Relaxed structures from a DFT study of the surface groups on zinc-blende ZnS(110), with one H2S for each top Zn, a third of them split into SH and H

They can include metastable forms, forms that only their symmetry keeps from distorting, and reference structures, such as a clean host or a free molecule. Many lattices were held, and may come from another functional. Learned potentials proposed many of the starting structures, and made any amorphous part.

A slab (12 H, 36 S and 30 Zn atoms), relaxed in r2SCAN+rVV10 with the first 24 atoms held:
78
Lattice="11.3905 0 0 0 10.7391 0 0 0 20" pbc="T T F"
S 1.895 3.932 4.759
S 5.694 3.935 4.752
S 9.492 3.94 4.75
S 1.895 9.301 4.759
S 5.688 9.309 4.75
S 9.487 9.304 4.752
Zn 0.001 4.998 5.33
Zn 3.793 4.993 5.326
Zn 7.592 4.996 5.322
Zn 3.789 10.368 5.33
Zn 7.589 10.366 5.322
Zn 11.387 10.363 5.326
Zn 1.89 2.691 6.708
Zn 5.689 2.686 6.693
Zn 9.492 2.686 6.687
Zn 1.901 8.06 6.708
Zn 5.689 8.055 6.687
Zn 9.491 8.056 6.693
S 3.791 1.343 6.824
S 7.591 1.341 6.817
S 11.386 1.336 6.819
S -0.001 6.712 6.823
S 3.794 6.706 6.819
S 7.59 6.71 6.817
Zn 11.354 0.001 8.737
S 1.895 4.005 8.678
S 5.713 4.018 8.651
S 9.496 3.995 8.672
Zn 3.796 5.352 8.734
Zn 7.625 5.37 8.732
Zn 11.383 5.36 8.738
S 1.877 9.389 8.658
S 5.688 9.37 8.66
S 9.486 9.356 8.691
Zn 3.798 10.723 8.728
Zn 7.592 10.722 8.73
Zn 5.676 2.613 10.482
Zn 1.89 7.971 10.478
S 3.769 1.34 10.593
S 7.595 1.325 10.618
S 11.377 1.371 10.602
Zn 9.463 2.741 10.641
S 3.799 6.693 10.613
S 7.59 6.731 10.605
Zn 5.676 8.098 10.61
Zn 1.89 2.762 10.659
S 11.376 6.667 10.653
Zn 9.511 8.081 10.659
S 5.596 4.137 12.319
S 1.973 9.498 12.311
Zn 7.658 5.33 12.43
Zn 7.654 10.578 12.407
Zn 11.304 10.717 12.419
Zn 4.02 0.086 12.526
Zn 11.357 5.148 12.452
S 1.852 3.892 12.634
S 9.413 3.92 12.617
Zn 3.519 5.443 12.582
S 5.746 9.323 12.556
S 9.551 9.296 12.627
H 5.525 3.309 13.381
H 2.052 8.653 13.363
H 6.888 7.794 13.766
H 8.213 2.326 13.9
H 10.847 7.657 13.932
H 4.254 7.76 13.891
S 0.252 1.288 14.443
H 1.64 1.343 14.429
S 3.892 1.392 14.405
H 6.403 1.554 14.424
S 7.378 6.692 14.425
S 7.715 1.185 14.469
S 11.307 6.513 14.506
S 3.624 6.717 14.471
H 1.243 6.854 14.457
H 6.105 6.293 14.706
H 4.214 0.39 15.242
H 0.23 0.212 15.252

A slab (12 H, 36 S and 30 Zn atoms), relaxed in rev-vdW-DF2 with the first 24 atoms held:
78
Lattice="11.3905 0 0 0 10.7391 0 0 0 20" pbc="T T F"
S 1.895 3.932 4.759
S 5.694 3.935 4.752
S 9.492 3.94 4.75
S 1.895 9.301 4.759
S 5.688 9.309 4.75
S 9.487 9.304 4.752
Zn 0.001 4.998 5.33
Zn 3.793 4.993 5.326
Zn 7.592 4.996 5.322
Zn 3.789 10.368 5.33
Zn 7.589 10.366 5.322
Zn 11.387 10.363 5.326
Zn 1.89 2.691 6.708
Zn 5.689 2.686 6.693
Zn 9.492 2.686 6.687
Zn 1.901 8.06 6.708
Zn 5.689 8.055 6.687
Zn 9.491 8.056 6.693
S 3.791 1.343 6.824
S 7.591 1.341 6.817
S 11.386 1.336 6.819
S -0.001 6.712 6.823
S 3.794 6.706 6.819
S 7.59 6.71 6.817
S 1.896 3.995 8.701
S 5.715 4.014 8.67
S 9.493 3.989 8.697
S 1.878 9.38 8.68
S 5.692 9.355 8.689
S 9.492 9.351 8.709
Zn 3.801 10.719 8.748
Zn 7.595 10.72 8.748
Zn 11.36 0.008 8.759
Zn 3.793 5.353 8.754
Zn 7.622 5.38 8.755
Zn 11.385 5.362 8.764
Zn 5.693 2.624 10.525
Zn 1.897 7.968 10.521
S 3.784 1.333 10.636
S 11.386 1.37 10.643
S 7.599 6.735 10.647
S 7.604 1.312 10.662
Zn 9.467 2.744 10.684
Zn 1.906 2.766 10.699
S 3.807 6.684 10.659
S 11.379 6.657 10.704
Zn 5.681 8.106 10.671
Zn 9.526 8.1 10.698
S 5.597 4.147 12.374
S 1.986 9.502 12.369
Zn 11.362 5.142 12.529
Zn 7.67 5.343 12.49
Zn 7.659 10.576 12.48
Zn 11.314 10.72 12.481
Zn 4.027 0.11 12.61
S 5.744 9.315 12.639
S 1.86 3.868 12.708
S 9.412 3.902 12.69
Zn 3.509 5.451 12.653
S 9.561 9.282 12.704
H 5.535 3.299 13.439
H 2.063 8.638 13.425
H 6.879 7.819 13.849
H 8.252 2.342 13.974
H 10.795 7.654 14.023
H 4.254 7.782 13.974
S 0.248 1.332 14.513
H 1.652 1.358 14.524
S 3.899 1.428 14.496
H 6.416 1.594 14.511
S 7.392 6.709 14.51
S 7.734 1.197 14.558
S 11.279 6.504 14.605
S 3.608 6.731 14.557
H 1.22 6.883 14.56
H 6.107 6.3 14.797
H 0.192 0.256 15.344
H 4.219 0.413 15.342

A slab (12 H, 36 S and 30 Zn atoms), relaxed in PBEsol with the first 24 atoms held:
78
Lattice="11.3905 0 0 0 10.7391 0 0 0 20" pbc="T T F"
S 1.895 3.932 4.759
S 5.694 3.935 4.752
S 9.492 3.94 4.75
S 1.895 9.301 4.759
S 5.688 9.309 4.75
S 9.487 9.304 4.752
Zn 0.001 4.998 5.33
Zn 3.793 4.993 5.326
Zn 7.592 4.996 5.322
Zn 3.789 10.368 5.33
Zn 7.589 10.366 5.322
Zn 11.387 10.363 5.326
Zn 1.89 2.691 6.708
Zn 5.689 2.686 6.693
Zn 9.492 2.686 6.687
Zn 1.901 8.06 6.708
Zn 5.689 8.055 6.687
Zn 9.491 8.056 6.693
S 3.791 1.343 6.824
S 7.591 1.341 6.817
S 11.386 1.336 6.819
S -0.001 6.712 6.823
S 3.794 6.706 6.819
S 7.59 6.71 6.817
S 5.718 4.012 8.637
S 1.875 9.385 8.646
S 1.895 3.998 8.667
S 9.497 3.991 8.665
Zn 3.795 5.33 8.706
Zn 11.386 5.348 8.724
Zn 7.626 5.364 8.719
S 5.693 9.361 8.651
S 9.491 9.356 8.674
Zn 3.799 10.702 8.705
Zn 7.596 10.708 8.71
Zn 11.357 10.736 8.726
Zn 5.693 2.602 10.46
Zn 1.897 7.95 10.451
S 3.78 1.332 10.561
S 7.605 1.309 10.597
S 11.381 1.364 10.59
Zn 1.894 2.743 10.63
Zn 9.463 2.729 10.626
S 3.81 6.688 10.569
S 7.608 6.729 10.587
S 11.379 6.658 10.631
Zn 5.697 8.078 10.59
Zn 9.53 8.086 10.632
S 5.57 4.134 12.269
S 2.007 9.485 12.265
Zn 11.34 5.145 12.436
Zn 7.626 5.335 12.419
Zn 7.681 10.574 12.397
Zn 11.351 10.706 12.407
Zn 4.035 0.065 12.477
Zn 3.498 5.426 12.508
S 5.769 9.31 12.532
S 1.836 3.882 12.6
S 9.387 3.919 12.596
S 9.585 9.296 12.602
H 5.477 3.292 13.34
H 2.121 8.611 13.317
H 4.252 7.794 13.724
H 6.802 7.811 13.691
H 8.232 2.365 13.772
H 10.815 7.684 13.809
S 3.923 1.428 14.316
H 6.374 1.59 14.294
H 1.267 6.906 14.329
S 7.707 1.227 14.389
S 0.367 1.283 14.392
H 1.79 1.323 14.364
S 11.314 6.548 14.425
S 7.232 6.669 14.382
S 3.597 6.771 14.357
H 5.892 6.335 14.563
H 0.351 0.204 15.22
H 4.231 0.446 15.203
